Relaxed structures: In0.5Ga0.5Sb/In0.0625Al0.4375Ga0.5Sb on In0.25Al0.75Sb(001)

Each layer is strained to the substrate's lattice, and an alloy is one quasirandom cell.

Bulk In0.0625Al0.4375Ga0.5Sb, strained in its (001) plane (7 Al, 8 Ga, 1 In and 16 Sb atoms), relaxed in r2SCAN+rVV10:
32
Lattice="8.8459 0 0 0 8.8459 0 0 0 12.1408" pbc="T T T"
Al 4.427 4.426 0.758
Al 8.84 4.43 0.752
Ga 4.432 8.838 0.753
In 8.844 8.844 0.753
Sb 2.306 0.001 2.338
Sb 2.21 4.423 2.276
Sb 6.634 4.434 2.287
Sb 6.547 8.836 2.348
Al 2.228 2.222 3.82
Al 6.619 2.222 3.824
Al 2.224 6.625 3.816
Ga 6.614 6.624 3.822
Sb 0.001 2.199 5.322
Sb 4.43 6.624 5.341
Sb 8.833 6.645 5.311
Sb 4.423 2.223 5.351
Ga 4.428 4.428 6.836
Al 8.843 4.427 6.832
Ga 4.427 8.841 6.838
Ga 8.84 8.839 6.835
Sb 6.633 0 8.347
Sb 2.234 4.431 8.326
Sb 6.613 4.424 8.334
Sb 2.212 8.834 8.337
Al 2.231 2.218 9.84
Ga 6.612 2.221 9.837
Ga 2.233 6.625 9.834
Ga 6.614 6.626 9.836
Sb 8.834 2.294 11.3
Sb 0.001 6.558 11.291
Sb 4.434 2.2 11.385
Sb 4.424 6.643 11.373

A superlattice of the two layers (12 Al, 22 Ga, 14 In and 48 Sb atoms), relaxed in r2SCAN:
96
Lattice="8.8459 0 0 0 8.8459 0 0 0 37.345" pbc="T T T"
Ga 8.821 4.448 0.739
Ga 4.442 4.441 0.79
Ga 4.448 8.825 0.756
In 8.825 8.835 0.809
Sb 2.198 4.433 2.212
Sb 2.331 0.001 2.325
Sb 6.64 4.496 2.293
Sb 6.518 8.767 2.405
Ga 6.593 6.594 3.919
In 6.597 2.247 3.976
In 2.256 2.257 3.964
In 2.246 6.599 3.971
Sb 8.728 6.634 5.474
Sb 0.007 2.206 5.606
Sb 4.536 6.529 5.594
Sb 4.424 2.321 5.727
In 8.809 4.464 7.236
In 4.461 8.807 7.242
In 8.8 8.799 7.241
Ga 4.466 4.468 7.254
Sb 2.31 4.532 8.782
Sb 6.539 4.428 8.896
Sb 2.206 8.739 8.888
Sb 6.632 0.004 9.002
In 2.243 2.245 10.419
Ga 6.599 2.247 10.438
Ga 2.245 6.601 10.425
Ga 6.605 6.606 10.431
Sb 0.001 6.532 11.869
Sb 8.745 2.32 11.972
Sb 4.427 6.639 11.968
Sb 4.521 2.203 12.07
Ga 4.453 4.455 13.491
Ga 8.806 4.463 13.517
Ga 4.464 8.809 13.532
In 8.812 8.814 13.501
Sb 2.225 4.426 14.933
Sb 2.301 0.003 15.041
Sb 6.608 4.531 15.053
Sb 6.552 8.737 15.16
In 6.593 2.244 16.684
In 2.26 2.252 16.688
In 2.25 6.601 16.685
Ga 6.591 6.599 16.72
Sb 8.761 6.545 18.238
Sb 0.001 2.302 18.322
Sb 4.502 6.616 18.367
Sb 4.431 2.216 18.453
Al 4.439 4.439 19.928
Al 8.826 4.446 19.876
Ga 4.448 8.817 19.886
In 8.835 8.822 19.863
Sb 2.198 4.444 21.403
Sb 6.645 4.431 21.443
Sb 2.302 8.826 21.449
Sb 6.556 8.834 21.488
Al 2.224 2.219 22.92
Al 6.623 2.218 22.962
Al 2.22 6.627 22.955
Ga 6.619 6.625 22.964
Sb 0.009 2.196 24.444
Sb 8.835 6.645 24.449
Sb 4.414 2.219 24.465
Sb 4.428 6.623 24.471
Al -0.001 4.421 25.956
Ga 4.425 4.423 25.959
Ga 4.424 8.843 25.961
Ga 8.843 8.841 25.961
Sb 6.634 0.001 27.464
Sb 2.232 4.429 27.452
Sb 6.614 4.42 27.456
Sb 2.21 8.835 27.458
Al 2.227 2.214 28.958
Ga 6.614 2.215 28.957
Ga 2.229 6.628 28.953
Ga 6.616 6.629 28.956
Sb 8.835 2.29 30.42
Sb 0.002 6.56 30.416
Sb 4.431 2.19 30.491
Sb 4.42 6.651 30.485
In 0.003 0 32.024
Al 4.423 4.422 31.977
Al 8.844 4.425 32.007
Ga 4.427 8.842 32.02
Sb 2.23 4.412 33.51
Sb 6.615 4.431 33.505
Sb 2.307 0.011 33.62
Sb 6.545 8.839 33.612
Al 2.246 2.244 35.098
Al 6.602 2.244 35.062
Al 2.242 6.603 35.054
Ga 6.6 6.604 35.053
Sb 8.828 2.29 36.537
Sb 8.834 6.569 36.499
Sb 4.445 2.231 36.641
Sb 4.432 6.612 36.599
